Relaxed structures: Fm-3m Pt(110) on Fd-3m SrPd2(110)

4 cells of Pt(110) on 1 of SrPd2(110), with [1-10] along [1-10]; the film is strained by −0.5% and −0.5% in the plane and +1.0% along its normal. The learned potential PET-MAD placed the film on the substrate, for up to three pairs of terminations. DFT then relaxed up to 6 Å on each side of the interface, with the rest of the substrate held and the rest of the film rigid, and the same atoms of each slab alone.

The interface (20 Pd, 36 Pt and 10 Sr atoms), relaxed in r2SCAN+rVV10:
66
Lattice="5.5391 0 0 0 7.8335 0 0 0 38.4" pbc="T T F"
Sr 0.004 2.269 6.772
Sr 2.775 7.546 6.79
Pd 1.389 4.899 7.182
Pd 4.158 4.9 7.185
Pd 2.775 2.821 8.199
Pd 0.005 6.976 8.204
Pd 1.388 0.983 9.625
Pd 4.157 0.983 9.624
Sr 0.003 3.908 9.751
Sr 2.771 5.883 9.754
Pd 2.772 2.904 11.055
Pd 0.002 6.891 11.055
Sr 2.77 0 12.431
Sr 0 1.958 12.431
Pd 1.385 4.896 12.431
Pd 4.154 4.896 12.431
Pd 2.77 2.938 13.816
Pd 0 6.854 13.816
Pd 1.385 0.978 15.206
Pd 4.155 0.978 15.207
Sr 0.001 3.883 15.205
Sr 2.77 5.911 15.209
Pd 2.77 2.911 16.534
Pd 0.001 6.877 16.535
Pd 1.386 4.893 17.861
Pd 4.156 4.893 17.861
Sr 0.001 2.174 18.183
Sr 2.771 7.609 18.188
Pd 2.771 2.918 19.248
Pd 0.001 6.866 19.249
Pt 1.385 0.976 20.606
Pt 4.156 0.976 20.606
Pt 1.386 4.892 20.56
Pt 4.155 4.892 20.56
Pt 0.001 2.942 21.915
Pt 2.771 6.841 21.914
Pt 2.771 2.934 21.954
Pt 0.001 6.849 21.954
Pt 1.386 4.891 23.348
Pt 4.155 4.891 23.348
Pt 1.386 0.974 23.373
Pt 4.155 0.974 23.373
Pt 2.77 2.933 24.748
Pt 0.001 6.849 24.748
Pt 2.77 6.846 24.75
Pt 0.001 2.936 24.75
Pt 1.385 0.974 26.148
Pt 4.154 0.974 26.148
Pt 1.385 4.891 26.148
Pt 4.154 4.891 26.148
Pt 0.002 2.933 27.523
Pt 2.771 2.933 27.523
Pt 0.002 6.85 27.523
Pt 2.771 6.85 27.523
Pt 1.388 0.976 28.922
Pt 4.158 0.976 28.922
Pt 1.388 4.893 28.922
Pt 4.158 4.893 28.922
Pt 0.006 2.934 30.422
Pt 2.776 2.934 30.422
Pt 0.006 6.85 30.422
Pt 2.776 6.85 30.422
Pt 1.395 0.976 31.62
Pt 4.164 0.976 31.62
Pt 1.395 4.892 31.62
Pt 4.164 4.892 31.62

The slab of Fd-3m SrPd2(110) alone (20 Pd and 10 Sr atoms), relaxed in r2SCAN+rVV10:
30
Lattice="5.5391 0 0 0 7.8335 0 0 0 25.6" pbc="T T F"
Sr 0.004 2.269 6.611
Sr 2.775 7.546 6.629
Pd 1.389 4.899 7.021
Pd 4.158 4.9 7.024
Pd 2.775 2.821 8.038
Pd 0.005 6.976 8.043
Pd 1.388 0.983 9.464
Pd 4.157 0.983 9.463
Sr 0.003 3.908 9.59
Sr 2.771 5.883 9.593
Pd 2.772 2.904 10.894
Pd 0.002 6.891 10.894
Sr 2.77 0 12.27
Sr 0 1.958 12.27
Pd 1.385 4.896 12.27
Pd 4.154 4.896 12.27
Pd 2.77 2.938 13.655
Pd 0 6.854 13.655
Pd 1.385 0.978 15.03
Pd 4.154 0.978 15.03
Sr -0.001 3.876 15.066
Sr 2.769 5.914 15.066
Pd 2.769 2.87 16.375
Pd -0.001 6.92 16.375
Pd 1.384 4.894 17.645
Pd 4.154 4.894 17.644
Sr 0 2.115 18.125
Sr 2.769 7.672 18.128
Pd 2.769 2.959 19.005
Pd 0 6.828 19.006

The strained slab of Fm-3m Pt(110) alone (36 Pt atoms), relaxed in r2SCAN+rVV10:
36
Lattice="5.5391 0 0 0 7.8335 0 0 0 24" pbc="T T F"
Pt 1.395 0.971 6.56
Pt 4.165 0.971 6.56
Pt 1.395 4.887 6.56
Pt 4.164 4.887 6.56
Pt 0.008 2.929 7.758
Pt 2.777 2.929 7.759
Pt 0.008 6.846 7.758
Pt 2.777 6.846 7.758
Pt 1.388 0.97 9.249
Pt 4.157 0.97 9.249
Pt 1.388 4.887 9.25
Pt 4.157 4.887 9.25
Pt 0.002 2.928 10.614
Pt 2.771 2.928 10.614
Pt 0.002 6.845 10.614
Pt 2.771 6.845 10.614
Pt 1.387 0.969 12.008
Pt 4.156 0.969 12.008
Pt 1.387 4.886 12.008
Pt 4.156 4.886 12.008
Pt 0.003 2.928 13.382
Pt 2.773 2.928 13.382
Pt 0.003 6.845 13.382
Pt 2.773 6.845 13.382
Pt 1.39 0.971 14.781
Pt 4.159 0.971 14.781
Pt 1.39 4.888 14.781
Pt 4.159 4.888 14.781
Pt 0.008 2.929 16.281
Pt 2.778 2.929 16.281
Pt 0.008 6.845 16.281
Pt 2.778 6.845 16.281
Pt 1.397 0.97 17.479
Pt 4.166 0.97 17.479
Pt 1.397 4.887 17.479
Pt 4.166 4.887 17.479

The interface (20 Pd, 36 Pt and 10 Sr atoms), relaxed in r2SCAN+rVV10:
66
Lattice="5.5391 0 0 0 7.8335 0 0 0 40.32" pbc="T T F"
Pd 2.775 2.936 7.262
Sr 0.005 3.667 8.19
Sr 2.773 6.102 8.196
Pd 1.381 0.951 8.62
Pd 4.163 0.951 8.619
Pd 0.003 6.761 9.734
Pd 2.772 2.98 9.873
Sr 5.537 1.971 11.216
Pd 1.381 4.908 11.159
Pd 4.159 4.908 11.16
Sr 2.769 7.804 11.21
Pd 2.77 2.938 12.563
Pd 0 6.854 12.563
Pd 1.385 0.979 13.948
Pd 4.154 0.979 13.948
Sr 0 3.917 13.948
Sr 2.77 5.875 13.948
Pd 2.77 2.946 15.308
Pd 0 6.831 15.299
Sr 0 1.988 16.663
Pd 1.384 4.899 16.734
Pd 4.155 4.899 16.734
Sr 2.77 7.756 16.74
Pd 2.77 2.961 18.03
Pd 0 6.873 18.023
Pd 1.35 1.003 19.325
Pd 4.19 1.003 19.324
Sr 0.002 3.797 19.602
Sr 2.771 6.29 20.004
Pd 2.771 2.827 20.742
Pt 1.369 0.775 21.974
Pt 4.176 0.774 21.973
Pt 1.379 4.672 22.126
Pt 4.165 4.672 22.126
Pt 0.003 6.667 23.257
Pt 2.772 6.669 23.321
Pt 0.003 2.706 23.397
Pt 2.772 2.705 23.455
Pt 1.382 0.744 24.778
Pt 4.163 0.744 24.778
Pt 1.383 4.714 24.847
Pt 4.162 4.713 24.846
Pt 0.003 2.718 26.203
Pt 2.772 2.72 26.212
Pt 0.003 6.659 26.192
Pt 2.773 6.659 26.2
Pt 1.387 0.773 27.605
Pt 4.157 0.773 27.605
Pt 1.387 4.69 27.605
Pt 4.157 4.69 27.605
Pt 0.004 2.732 28.98
Pt 2.774 2.732 28.98
Pt 0.004 6.649 28.98
Pt 2.774 6.649 28.98
Pt 1.391 0.775 30.379
Pt 4.16 0.775 30.379
Pt 1.391 4.691 30.379
Pt 4.16 4.691 30.379
Pt 0.009 2.732 31.878
Pt 2.779 2.732 31.878
Pt 0.009 6.649 31.878
Pt 2.779 6.649 31.878
Pt 1.398 0.774 33.077
Pt 4.167 0.774 33.077
Pt 1.398 4.691 33.077
Pt 4.167 4.691 33.077

The slab of Fd-3m SrPd2(110) alone (20 Pd and 10 Sr atoms), relaxed in r2SCAN+rVV10:
30
Lattice="5.5391 0 0 0 7.8335 0 0 0 26.88" pbc="T T F"
Pd 2.775 2.936 6.763
Sr 0.005 3.667 7.692
Sr 2.773 6.102 7.697
Pd 1.381 0.951 8.122
Pd 4.163 0.951 8.12
Pd 0.003 6.761 9.236
Pd 2.772 2.98 9.375
Sr 5.537 1.971 10.718
Pd 1.381 4.908 10.661
Pd 4.159 4.908 10.662
Sr 2.769 7.804 10.711
Pd 2.77 2.938 12.064
Pd 0 6.854 12.064
Pd 1.385 0.979 13.449
Pd 4.154 0.979 13.449
Sr 0 3.917 13.449
Sr 2.77 5.875 13.449
Pd 2.769 2.944 14.813
Pd 0 6.84 14.833
Sr 0 1.968 16.189
Pd 1.383 4.897 16.235
Pd 4.156 4.897 16.235
Sr 2.769 7.798 16.197
Pd 2.769 2.988 17.528
Pd 0 6.752 17.645
Pd 1.38 0.961 18.779
Pd 4.159 0.961 18.779
Sr 0 3.681 19.194
Sr 2.769 6.074 19.189
Pd 2.769 2.965 20.14

The interface (20 Pd, 36 Pt and 10 Sr atoms), relaxed in r2SCAN+rVV10:
66
Lattice="5.5391 0 0 0 7.8335 0 0 0 38.4" pbc="T T F"
Pd 2.773 2.893 6.657
Pd 0.001 6.907 6.657
Sr 0.004 3.73 7.495
Sr 2.772 6.065 7.501
Pd 1.388 0.981 8.042
Pd 4.156 0.982 8.041
Pd 2.771 2.991 9.285
Pd 0.003 6.803 9.283
Sr 5.537 2.003 10.608
Pd 1.385 4.897 10.607
Pd 4.155 4.898 10.608
Sr 2.769 7.792 10.608
Pd 2.77 2.938 11.993
Pd 0 6.854 11.993
Pd 1.385 0.979 13.378
Pd 4.154 0.979 13.378
Sr 0 3.917 13.378
Sr 2.77 5.875 13.378
Pd 2.774 2.895 14.762
Pd 0.005 6.897 14.761
Pd 1.39 4.895 16.027
Pd 4.16 4.898 16.026
Sr 2.782 0.037 16.193
Sr 0.012 1.921 16.19
Pd 2.785 2.862 17.531
Pd 0.016 6.931 17.531
Sr 0.006 4.14 18.643
Sr 2.776 5.65 18.646
Pd 1.434 0.976 19.112
Pd 4.203 0.983 19.113
Pt 2.823 2.972 20.387
Pt 0.053 6.82 20.387
Pt 0.058 2.708 20.858
Pt 2.827 7.086 20.859
Pt 1.442 4.899 21.79
Pt 4.211 4.895 21.79
Pt 1.443 0.977 22.209
Pt 4.213 0.983 22.208
Pt 2.827 3.046 23.378
Pt 0.058 6.746 23.378
Pt 0.06 2.985 23.517
Pt 2.829 6.808 23.517
Pt 1.442 4.896 24.832
Pt 4.212 4.896 24.832
Pt 1.443 0.979 24.893
Pt 4.213 0.979 24.893
Pt 0.058 2.938 26.256
Pt 2.827 2.938 26.256
Pt 0.058 6.855 26.256
Pt 2.827 6.855 26.256
Pt 1.444 0.98 27.631
Pt 4.213 0.98 27.631
Pt 1.444 4.897 27.631
Pt 4.213 4.897 27.631
Pt 0.061 2.94 29.03
Pt 2.83 2.94 29.03
Pt 0.061 6.856 29.03
Pt 2.83 6.856 29.03
Pt 1.449 0.98 30.529
Pt 4.218 0.98 30.529
Pt 1.449 4.897 30.529
Pt 4.218 4.897 30.529
Pt 0.068 2.939 31.727
Pt 2.837 2.939 31.727
Pt 0.068 6.856 31.727
Pt 2.837 6.856 31.727

The slab of Fd-3m SrPd2(110) alone (20 Pd and 10 Sr atoms), relaxed in r2SCAN+rVV10:
30
Lattice="5.5391 0 0 0 7.8335 0 0 0 25.6" pbc="T T F"
Pd 2.773 2.893 6.614
Pd 0.001 6.907 6.614
Sr 0.004 3.73 7.452
Sr 2.772 6.065 7.458
Pd 1.388 0.981 7.998
Pd 4.156 0.982 7.998
Pd 2.771 2.991 9.242
Pd 0.003 6.803 9.24
Sr 5.537 2.003 10.565
Pd 1.385 4.897 10.564
Pd 4.155 4.898 10.565
Sr 2.769 7.792 10.565
Pd 2.77 2.938 11.95
Pd 0 6.854 11.95
Pd 1.385 0.979 13.334
Pd 4.154 0.979 13.334
Sr 0 3.917 13.334
Sr 2.77 5.875 13.334
Pd 2.77 2.949 14.734
Pd 0 6.841 14.735
Sr 0 1.967 16.026
Sr 2.77 7.821 16.028
Pd 1.385 4.895 16.145
Pd 4.155 4.895 16.145
Pd 2.769 3.063 17.558
Pd 0 6.725 17.559
Pd 1.385 0.978 18.593
Pd 4.154 0.977 18.593
Sr 5.538 3.637 18.971
Sr 2.768 6.156 18.977
